Relaxed structures from a DFT study of a Ge dangling bond (backed by three Ge) near the interface of Al2O3 on Ge(001)

They can include metastable forms and reference structures, such as a clean host or a free molecule. Learned potentials proposed many of the starting structures, and made any amorphous part.

A periodic cell (Al52Ge96H3O90, charge +1), relaxed in HSE06:
241
Lattice="11.3521 0 0 0 11.3521 0 0.9681 0.4424 29.8057" pbc="T T T"
O 8.546 8.75 0.089
Ge 5.051 10.533 0.43
Ge 2.133 1.927 0.542
Ge 4.427 4.225 0.491
Ge 7.486 1.414 0.681
Ge 7.475 7.463 0.787
Ge 10.868 4.938 0.901
Ge 1.272 6.699 0.852
Ge 9.888 9.717 0.858
Ge 3.401 0.277 1.902
Ge 5.982 2.904 1.919
Ge 0.382 2.946 1.965
Ge 3.186 5.756 1.99
Ge 8.836 5.8 1.976
Ge 5.875 8.793 2.002
Ge 0.264 8.527 2.09
Ge 8.798 0.069 2.184
Ge 1.8 10.13 3.244
Ge 7.373 4.372 3.343
Ge 10.3 1.531 3.42
Ge 4.538 7.264 3.378
Ge 4.664 1.569 3.511
Ge 1.812 4.341 3.478
Ge 7.379 9.997 3.546
Ge 10.244 7.161 3.564
Ge 0.402 0.125 4.799
Ge 8.829 2.969 4.792
Ge 6 5.843 4.786
Ge 3.121 8.682 4.783
Ge 6.019 0.116 4.921
Ge 3.195 2.927 4.911
Ge 0.352 5.735 4.89
Ge 8.807 8.596 4.937
Ge 10.288 10.066 6.237
Ge 1.76 1.519 6.304
Ge 7.446 1.554 6.283
Ge 10.244 4.35 6.267
Ge 4.601 4.416 6.252
Ge 1.733 7.243 6.251
Ge 7.389 7.186 6.316
Ge 4.553 10.049 6.26
Ge 8.871 0.126 7.682
Ge 0.306 2.946 7.687
Ge 6.004 2.978 7.679
Ge 3.166 5.822 7.665
Ge 8.841 5.773 7.693
Ge 0.305 8.634 7.682
Ge 5.97 8.645 7.687
Ge 3.173 11.452 7.708
Ge 4.589 1.542 9.114
Ge 10.262 1.543 9.124
Ge 1.734 4.388 9.091
Ge 7.432 4.367 9.108
Ge 4.563 7.231 9.101
Ge 10.236 7.212 9.123
Ge 1.728 10.048 9.089
Ge 7.414 10.063 9.097
Ge 3.114 2.928 10.516
Ge 8.824 2.944 10.536
Ge 6.011 5.815 10.469
Ge 11.676 5.803 10.544
Ge 3.121 8.631 10.501
Ge 8.806 8.634 10.538
Ge 0.346 11.48 10.503
Ge 6.035 11.505 10.547
Ge 4.58 4.387 11.823
Ge 10.273 4.332 11.949
Ge 4.531 10.071 11.873
Ge 10.248 10.106 11.886
Ge 1.706 1.514 12.008
Ge 7.456 1.553 12.027
Ge 7.367 7.203 11.963
Ge 1.716 7.263 11.979
Ge 5.946 3.034 13.313
Ge 3.191 5.768 13.257
Ge 8.847 5.767 13.327
Ge 5.882 8.659 13.307
Ge 11.638 8.761 13.356
Ge 3.157 11.423 13.393
Ge 8.975 11.509 13.419
Ge 11.566 2.851 13.46
Ge 1.809 4.308 14.638
Ge 7.371 10.09 14.595
Ge 4.652 1.493 14.731
Ge 10.198 7.306 14.69
Ge 7.454 4.328 14.779
Ge 4.478 7.204 14.757
Ge 1.653 10.152 14.92
Ge 10.129 1.628 15.158
Ge 11.778 5.886 15.835
Ge 6.462 0.494 15.972
Ge 6.263 6.062 15.999
Ge 8.555 8.574 16.037
Ge 3.101 2.786 16.112
Ge 2.778 8.354 16.16
Ge 7.91 2.49 16.383
Ge 0.572 0.439 16.565
O 7.457 7.249 16.67
O 1.506 7.059 16.822
H 11.053 5.202 17.008
O 1.76 1.909 17.083
O 6.361 3.142 17.376
O 9.088 9.496 17.386
H 5.966 11.506 17.366
O 3.591 9.119 17.461
O 3.569 3.547 17.646
O 5.782 5.848 17.722
O 8.689 2.337 18.049
O 11.706 10.988 18.07
O 6.468 9.154 18.21
Al 5.236 4.225 18.4
Al 1.826 3.149 18.574
Al 0.979 6.756 18.589
Al 6.59 7.353 18.553
Al 4.774 9.176 18.693
O 1.672 5.087 18.806
Al 7.028 2.399 18.973
O 11.395 3.062 18.977
Al 8.341 9.366 18.994
O 5.778 1.244 19.198
O 1.252 8.324 19.18
O 10.738 6.206 19.327
O 8.129 7.572 19.393
Al 11.685 9.777 19.376
Al 9.849 2.228 19.532
O 5.047 7.676 19.575
O 6.575 3.93 19.739
O 4.346 4.78 19.824
O 10.053 9.159 19.836
O 4.44 10.388 19.931
Al 11.182 4.579 20.027
O 7.699 10.647 20.058
O 2.472 3.01 20.227
Al 6.014 11.277 20.218
O 8.095 1.881 20.335
Al 2.689 4.923 20.33
Al 9.774 7.432 20.328
O 10.254 0.705 20.55
O 9.741 3.743 20.668
O 1.343 10.696 20.694
Al 5.593 4.425 21.136
O 2.933 6.572 21.085
Al 3.08 10.475 21.09
Al 8.544 0.316 21.339
O 1.042 4.959 21.277
Al 4.503 7.493 21.259
Al 11.61 0.447 21.646
Al 8.373 3.125 21.587
O 5.629 6.124 21.698
O 11.146 7.365 21.719
O 8.755 6.98 21.823
Al 2.7 2.397 21.878
Al 1.374 6.601 21.926
O 3.424 0.654 22.02
O 3.497 8.989 22.01
O 6.228 11.504 21.995
O 4.527 3.309 22.063
O 6.217 8.504 22.12
O 0.949 1.898 22.332
O 7.228 4.207 22.337
Al 7.05 6.974 22.279
O 8.793 1.682 22.561
O 8.477 10.348 22.675
Al 4.878 0.594 23.064
Al 10.019 7.104 23.055
Al 6.736 9.873 23.095
O 11.253 10.9 23.152
O 2.548 3.256 23.512
O 1.685 6.691 23.59
Al 4.27 3.46 23.808
Al 3.833 9.064 23.764
O 7.361 6.428 23.948
O 5.09 10.376 23.883
Al 9.74 10.258 23.954
Al 0.87 2.703 24.055
Al 7.079 4.581 24.097
O 10.358 5.795 24.246
O 9.998 8.467 24.167
O 4.806 1.83 24.309
Al 8.852 1.841 24.27
O 10.277 2.903 24.43
O 4.384 7.6 24.431
O 5.265 4.769 24.541
O 7.358 2.759 24.566
O 2.568 10.038 24.634
Al 1.025 10.928 24.552
Al 12.102 5.925 24.734
O 7.108 9.107 24.828
O 9.017 11.575 24.987
O 1.292 1.248 25.06
O 0.843 4.249 25.218
Al 9.907 4.403 25.399
Al 7.593 7.453 25.363
Al 4.839 6.323 25.457
O 11.208 10.073 25.582
O 8.128 4.709 25.67
Al 10.693 8.263 25.915
Al 5.163 1.475 26.048
O 11.998 6.99 26.149
Al 6.39 9.98 26.239
O 6.56 11.73 26.162
Al 7.29 3.23 26.318
Al 3.213 10.179 26.349
O 9.011 7.636 26.382
O 3.691 0.616 26.466
O 6.293 6.867 26.473
O 2.693 3.141 26.744
O 3.672 5.879 26.746
Al 8.374 11.674 26.714
Al 2.081 1.466 26.752
O 5.658 2.961 26.825
O 8.487 2.136 26.919
Al 12.201 3.851 26.996
O 2.724 8.544 26.974
O 4.849 9.628 26.951
O 10.401 4.058 27.066
O 1.671 10.996 27.222
Al 2.1 6.881 27.283
O 7.88 9.962 27.307
Al 11.241 10.574 27.419
O 11.893 2.167 27.499
O 10.675 8.908 27.634
O 9.953 11.732 27.585
Al 3.357 4.394 27.7
Al 10.104 2.269 27.766
Al 8.948 8.667 27.889
O 1.654 5.117 27.995
Al 6.383 6.829 28.272
Al 3.906 8.658 28.389
O 6.253 5.207 28.901
O 7.994 7.476 28.884
H 5.574 10.485 28.886
O 2.567 1.369 29.039
O 2.59 7.338 28.973
Al 2.127 11.043 28.979
O 5.251 7.815 29.054
O 11.768 10.768 29.289
O 9.603 2.608 29.44
O 3.94 3.797 29.412
O 3.298 9.934 29.447
O 7.332 0.721 29.699

A periodic cell (Al104Ge192H7O180, charge +1), relaxed in HSE06:
483
Lattice="11.3521 11.3521 0 -11.3521 11.3521 0 0.9681 0.4424 29.8057" pbc="T T T"
O -2.813 8.74 0.083
O 8.542 8.751 0.073
Ge 5.033 10.536 0.412
Ge -6.323 10.554 0.434
Ge -9.284 13.311 0.517
Ge 2.131 13.273 0.536
Ge -6.963 15.587 0.468
Ge 4.428 15.575 0.489
Ge -0.746 4.87 0.729
Ge -3.878 12.777 0.679
Ge 7.482 12.768 0.665
Ge 1.082 6.548 0.797
Ge -3.868 7.444 0.817
Ge 7.461 7.474 0.782
Ge -1.47 21.077 0.847
Ge -1.466 9.7 0.861
Ge -0.505 16.294 0.944
Ge 1.262 18.053 0.853
Ge 0.32 3.043 1.928
Ge 3.081 5.746 1.948
Ge 3.379 11.606 1.907
Ge -7.995 11.656 1.887
Ge -5.392 14.275 1.905
Ge 6.001 14.278 1.927
Ge -5.484 8.804 1.988
Ge 5.841 8.794 1.992
Ge 0.37 14.293 1.964
Ge 3.181 17.114 1.987
Ge -2.535 17.158 1.986
Ge -2.489 5.847 2.095
Ge 0.254 8.473 2.067
Ge 0.263 19.894 2.085
Ge -2.565 11.418 2.171
Ge 8.794 11.431 2.179
Ge -9.562 10.148 3.243
Ge 1.764 10.102 3.227
Ge 4.475 7.246 3.329
Ge -4.006 15.727 3.337
Ge -1.044 1.558 3.385
Ge -3.994 4.41 3.369
Ge -6.822 7.281 3.372
Ge -1.07 12.877 3.413
Ge 1.773 4.319 3.467
Ge -3.994 10.017 3.545
Ge 7.354 10.01 3.528
Ge -6.718 12.942 3.495
Ge 4.653 12.931 3.489
Ge 1.799 15.703 3.472
Ge -1.154 7.231 3.616
Ge -1.121 18.532 3.558
Ge -2.533 2.976 4.782
Ge -5.378 5.854 4.803
Ge -8.246 8.692 4.779
Ge 3.1 8.676 4.773
Ge -10.972 11.494 4.79
Ge 0.386 11.469 4.795
Ge -2.539 14.329 4.782
Ge -5.392 17.202 4.765
Ge 0.326 5.753 4.873
Ge -5.358 11.492 4.912
Ge 6.002 11.481 4.916
Ge -8.18 14.302 4.904
Ge 3.186 14.286 4.903
Ge 0.337 17.1 4.886
Ge -2.569 19.967 4.927
Ge -2.565 8.653 4.973
Ge 1.712 7.241 6.244
Ge 4.535 10.052 6.242
Ge -6.768 15.772 6.247
Ge 1.719 18.605 6.247
Ge -1.08 21.43 6.226
Ge -1.122 4.363 6.256
Ge -3.98 7.209 6.319
Ge -6.814 10.064 6.254
Ge -1.085 10.098 6.263
Ge -9.601 12.882 6.295
Ge -3.921 12.919 6.275
Ge 1.75 12.875 6.288
Ge 7.439 12.915 6.271
Ge -1.124 15.71 6.255
Ge 4.579 15.779 6.256
Ge -3.989 18.545 6.292
Ge 0.295 2.959 7.68
Ge -2.525 5.783 7.689
Ge 3.154 5.83 7.664
Ge 0.293 8.643 7.682
Ge -5.402 8.659 7.692
Ge 5.953 8.652 7.679
Ge -8.196 11.461 7.707
Ge -2.498 11.508 7.698
Ge 3.161 11.455 7.702
Ge 8.855 11.487 7.68
Ge -5.359 14.344 7.678
Ge 0.296 14.307 7.679
Ge 5.993 14.336 7.675
Ge -2.531 17.135 7.681
Ge 3.148 17.181 7.671
Ge 0.288 19.998 7.678
Ge -1.101 1.553 9.116
Ge -3.932 4.375 9.103
Ge 1.723 4.398 9.085
Ge -6.807 7.243 9.103
Ge -1.127 7.219 9.118
Ge 4.549 7.24 9.098
Ge -3.953 10.077 9.095
Ge 1.715 10.055 9.088
Ge 7.4 10.069 9.088
Ge -6.774 12.903 9.107
Ge -1.1 12.917 9.129
Ge 4.578 12.899 9.104
Ge -3.93 15.728 9.106
Ge 1.718 15.75 9.088
Ge -1.132 18.572 9.112
Ge 1.712 21.408 9.088
Ge 3.108 2.94 10.516
Ge 0.318 5.814 10.544
Ge 6 5.824 10.471
Ge -2.558 8.645 10.536
Ge 3.109 8.64 10.506
Ge 8.792 8.642 10.535
Ge 0.333 11.492 10.506
Ge 6.021 11.509 10.546
Ge -2.534 14.316 10.548
Ge 3.107 14.289 10.514
Ge 8.816 14.306 10.538
Ge 0.311 17.165 10.543
Ge 5.997 17.174 10.469
Ge 3.103 19.99 10.508
Ge 0.331 22.843 10.505
Ge -5.332 11.514 10.55
Ge 4.575 4.392 11.825
Ge 4.573 15.743 11.824
Ge -1.082 4.343 11.943
Ge -6.834 10.079 11.873
Ge -1.117 10.114 11.883
Ge 4.52 10.078 11.874
Ge 10.234 10.113 11.882
Ge 1.7 1.524 12.002
Ge -3.995 7.213 11.958
Ge 7.358 7.213 11.962
Ge 1.707 7.269 11.983
Ge -3.905 12.91 12.024
Ge 1.701 12.876 12.005
Ge 7.447 12.907 12.021
Ge -1.083 15.7 11.952
Ge 1.702 18.62 11.984
Ge -2.507 5.778 13.322
Ge 3.187 5.771 13.263
Ge -5.484 8.661 13.309
Ge 5.868 8.662 13.312
Ge -5.405 14.398 13.319
Ge 5.946 14.396 13.316
Ge -2.508 17.133 13.329
Ge 3.184 17.121 13.262
Ge 0.274 8.774 13.359
Ge -8.206 11.428 13.398
Ge 3.147 11.428 13.399
Ge -2.392 11.507 13.427
Ge 8.959 11.506 13.425
Ge 0.272 20.125 13.36
Ge 0.216 2.871 13.462
Ge 0.216 14.223 13.464
Ge 1.805 4.316 14.649
Ge -4.002 10.094 14.6
Ge 7.351 10.095 14.602
Ge -1.165 7.317 14.688
Ge 4.652 12.85 14.725
Ge -6.702 12.851 14.723
Ge 1.806 15.666 14.651
Ge -1.165 18.672 14.692
Ge 4.48 7.2 14.763
Ge -3.879 15.677 14.784
Ge 7.472 15.678 14.778
Ge 4.479 18.551 14.76
Ge 1.648 10.152 14.922
Ge 1.649 21.504 14.921
Ge -1.224 12.986 15.148
Ge 10.129 12.986 15.144
Ge 0.418 5.897 15.834
Ge 0.418 17.248 15.833
Ge -5.08 6.055 15.999
Ge 6.273 6.056 16.001
Ge -2.806 8.583 16.04
Ge 8.546 8.584 16.043
Ge -4.909 11.843 15.981
Ge 6.446 11.845 15.982
Ge -8.248 14.143 16.114
Ge 3.105 14.141 16.116
Ge 2.781 8.355 16.162
Ge 2.782 19.707 16.161
Ge -3.435 13.826 16.395
Ge 7.918 13.829 16.392
Ge 0.575 0.442 16.57
Ge 0.575 11.793 16.573
O -3.896 7.251 16.675
O 7.457 7.252 16.677
O 1.502 7.065 16.824
O 1.506 18.413 16.824
H -0.306 5.213 17.01
H -0.305 16.566 17.011
O 1.766 1.911 17.091
O 1.768 13.26 17.093
O -2.257 9.495 17.389
O 9.094 9.498 17.39
H -5.429 11.476 17.357
H 5.929 11.483 17.361
O -4.971 14.488 17.38
O 6.381 14.493 17.378
O -7.758 9.116 17.466
O 3.59 9.116 17.469
O 3.584 3.543 17.648
O 5.791 5.842 17.724
O 3.583 14.892 17.652
O 5.79 17.194 17.722
O 0.355 10.995 18.081
O -2.65 13.671 18.06
O 8.703 13.677 18.056
O 0.356 22.344 18.076
O -4.874 9.154 18.212
O 6.475 9.153 18.211
Al -6.103 15.572 18.403
Al 5.248 15.573 18.403
Al -4.751 7.349 18.549
Al 1.837 3.151 18.576
Al 0.985 6.755 18.59
Al 6.597 7.351 18.552
Al 1.838 14.495 18.579
Al 0.986 18.102 18.588
Al -6.568 9.172 18.692
Al 4.781 9.173 18.695
O 1.686 5.089 18.804
O 1.683 16.434 18.806
O 0.053 3.062 18.981
Al -3.001 9.363 18.997
Al 8.349 9.364 18.997
Al -4.308 13.747 18.984
Al 7.044 13.752 18.98
O 0.054 14.406 18.982
O 1.257 8.323 19.185
O -5.562 12.597 19.206
O 5.787 12.605 19.205
O 1.257 19.671 19.18
O -0.606 6.202 19.329
O -0.605 17.55 19.328
O -3.213 7.569 19.393
Al 0.34 9.778 19.382
O -3.214 18.922 19.393
Al 0.341 21.126 19.375
Al -1.489 13.569 19.54
Al 9.862 13.576 19.537
O -6.294 7.672 19.573
O 5.056 7.674 19.577
O -4.762 15.282 19.735
O 6.588 15.285 19.736
O 4.36 4.775 19.826
O -1.291 9.157 19.838
O 4.358 16.127 19.827
O -1.29 20.508 19.836
O -6.898 10.385 19.93
O 4.45 10.39 19.929
Al -0.16 4.577 20.031
Al -0.158 15.924 20.029
O -3.64 10.644 20.061
O 7.708 10.65 20.052
O 2.487 3.011 20.224
Al -5.325 11.274 20.221
Al 6.023 11.28 20.216
O 2.485 14.358 20.23
Al 2.703 4.925 20.329
Al -1.569 7.43 20.33
O -3.246 13.229 20.348
O 8.106 13.234 20.343
Al 2.701 16.271 20.33
Al -1.568 18.78 20.326
O 10.264 12.051 20.549
O -1.088 12.049 20.559
O -1.596 3.737 20.676
O 1.354 10.694 20.697
O -1.594 15.085 20.674
O 1.357 22.041 20.689
O 2.948 6.573 21.084
Al -8.258 10.467 21.088
Al 3.092 10.475 21.09
Al -5.741 15.772 21.136
Al 5.609 15.774 21.139
O 2.944 17.92 21.082
O 1.056 4.963 21.275
Al 4.521 7.492 21.265
Al 8.551 11.664 21.341
O 1.054 16.307 21.277
Al 4.516 18.839 21.257
Al -2.801 11.66 21.351
Al 11.621 11.789 21.642
Al -2.955 14.467 21.6
Al 8.392 14.47 21.6
O 5.646 6.119 21.696
O -0.196 7.367 21.718
Al 0.268 11.793 21.656
O 5.642 17.473 21.699
O -0.193 18.713 21.716
O -2.586 6.977 21.822
O -2.583 18.322 21.817
Al 2.722 2.386 21.869
Al 1.387 6.607 21.922
Al 2.714 13.744 21.881
Al 1.386 17.95 21.924
O -7.842 8.98 22.005
O 3.508 8.99 22.006
O -5.101 11.502 21.996
O 6.246 11.505 21.992
O -7.909 11.997 22.013
O 3.439 12.004 22.018
O -5.119 8.502 22.121
O 6.234 8.501 22.109
O -6.795 14.645 22.058
O 4.547 14.654 22.067
O 0.967 1.888 22.318
Al -4.289 6.971 22.283
Al 7.066 6.97 22.276
O 0.963 13.245 22.335
O -4.099 15.558 22.334
O 7.245 15.562 22.333
O -2.54 13.024 22.571
O 8.807 13.023 22.565
O -2.858 10.339 22.684
O 8.491 10.336 22.664
Al -1.322 7.102 23.055
Al -4.599 9.864 23.105
Al 6.75 9.867 23.093
O 11.267 10.883 23.142
Al -6.456 11.939 23.061
Al 4.895 11.944 23.063
Al -1.32 18.444 23.051
O -0.083 10.893 23.16
O 2.571 3.242 23.493
O 2.565 14.601 23.513
O 1.699 6.699 23.583
O 1.697 18.036 23.587
Al -7.501 9.053 23.759
Al 3.846 9.065 23.761
Al -7.061 14.802 23.804
Al 4.288 14.804 23.813
Al 9.752 10.244 23.945
O -6.249 10.368 23.875
O 5.106 10.372 23.873
O -3.97 17.78 23.945
Al 0.892 2.689 24.038
O -3.976 6.428 23.952
Al -1.595 10.25 23.97
Al 0.887 14.045 24.061
Al -4.251 15.928 24.092
Al 7.095 15.931 24.095
O -0.981 5.787 24.233
O -1.348 8.457 24.175
O -0.98 17.134 24.239
O -1.348 19.806 24.162
O -6.529 13.172 24.306
Al -2.489 13.184 24.282
O 4.818 13.173 24.312
Al 8.864 13.184 24.276
O -1.06 2.891 24.415
O 4.42 7.594 24.388
O -1.062 14.245 24.435
O 4.403 18.94 24.421
O -6.058 16.115 24.52
O 5.283 16.115 24.541
Al 1.04 22.261 24.544
O -8.772 10.015 24.627
O 2.584 10.029 24.64
Al 1.041 10.919 24.564
O -3.983 14.105 24.565
O 7.368 14.108 24.551
Al 0.764 5.923 24.722
Al 0.764 17.267 24.73
O -4.232 9.103 24.836
O 7.131 9.109 24.82
O 1.309 1.228 25.04
O -2.33 11.566 24.995
O 9.032 11.558 24.974
O 1.309 12.592 25.064
O 0.864 4.237 25.173
O 0.858 15.591 25.214
Al -1.424 4.392 25.38
Al 4.892 6.333 25.427
Al -3.74 7.45 25.372
Al 7.628 7.46 25.356
Al -1.432 15.746 25.398
Al 4.858 17.671 25.459
O -0.142 10.069 25.583
O -0.132 21.409 25.573
O -3.203 4.7 25.662
O -3.211 16.055 25.666
Al -0.648 8.252 25.929
Al -0.641 19.607 25.916
Al -6.185 12.818 26.047
O 0.662 6.985 26.136
Al 5.178 12.813 26.052
O 0.658 18.331 26.143
Al 6.408 9.97 26.242
O -4.785 11.724 26.174
O 6.58 11.721 26.156
Al -4.947 9.971 26.256
Al -8.125 10.153 26.345
Al -4.058 14.581 26.315
Al 7.307 14.572 26.305
O -2.329 7.631 26.398
Al 3.236 10.162 26.361
O -2.315 18.982 26.384
O -5.042 6.861 26.476
O 6.33 6.882 26.46
O -7.642 11.933 26.452
O 3.705 11.956 26.473
O 2.75 3.095 26.66
O 3.765 5.877 26.716
Al -2.971 11.668 26.724
Al 8.397 11.662 26.701
Al -9.244 12.793 26.734
O 2.71 14.481 26.739
O 3.691 17.222 26.742
Al 2.097 12.806 26.764
O -5.699 14.32 26.813
O 5.682 14.299 26.822
Al 0.901 3.837 26.946
O -6.491 9.604 26.948
O 4.87 9.619 26.948
O -2.859 13.487 26.913
O 8.525 13.48 26.87
O -0.909 4.048 27.038
O 2.752 8.518 26.962
Al 0.863 15.195 26.993
O 2.736 19.874 26.968
O -0.938 15.407 27.063
O -9.667 10.976 27.211
O 1.68 10.981 27.223
Al 2.141 6.841 27.258
O -3.458 9.955 27.318
O 7.904 9.955 27.3
Al 2.111 18.215 27.282
Al -0.105 10.57 27.426
Al -0.093 21.915 27.413
O 0.575 2.162 27.471
O 0.549 13.514 27.497
Al 3.442 4.352 27.607
O -0.665 8.905 27.64
O -1.391 11.733 27.586
O 9.977 11.727 27.567
O -0.656 20.252 27.635
Al 10.135 13.616 27.74
Al 3.371 15.738 27.695
Al -1.241 13.62 27.767
O 1.764 5.092 27.856
Al -2.39 8.659 27.921
Al 8.968 8.66 27.896
O 1.673 16.462 27.976
Al -4.957 6.824 28.279
Al 6.379 6.829 28.262
Al 3.878 8.624 28.42
Al 3.911 19.995 28.392
O -3.352 7.46 28.901
H -5.789 10.503 28.887
H 5.561 10.495 28.862
O 6.24 16.548 28.887
O -5.109 16.557 28.885
O -3.36 18.828 28.878
O 2.549 7.328 28.964
Al -9.216 11.04 28.972
Al 2.123 11.037 28.984
O -8.767 12.714 29.004
O 2.567 12.717 29.027
O 2.587 18.68 28.974
O -6.098 7.803 29.056
O 5.246 7.803 29.056
H -0.368 5.02 29.168
O 0.413 10.772 29.293
O 0.423 22.124 29.282
O 3.954 3.77 29.361
O -8.054 9.921 29.44
O 3.3 9.934 29.443
O 9.586 13.939 29.4
O -1.76 13.964 29.432
O 3.946 15.136 29.405
O -4.041 12.092 29.694
O 7.305 12.09 29.691
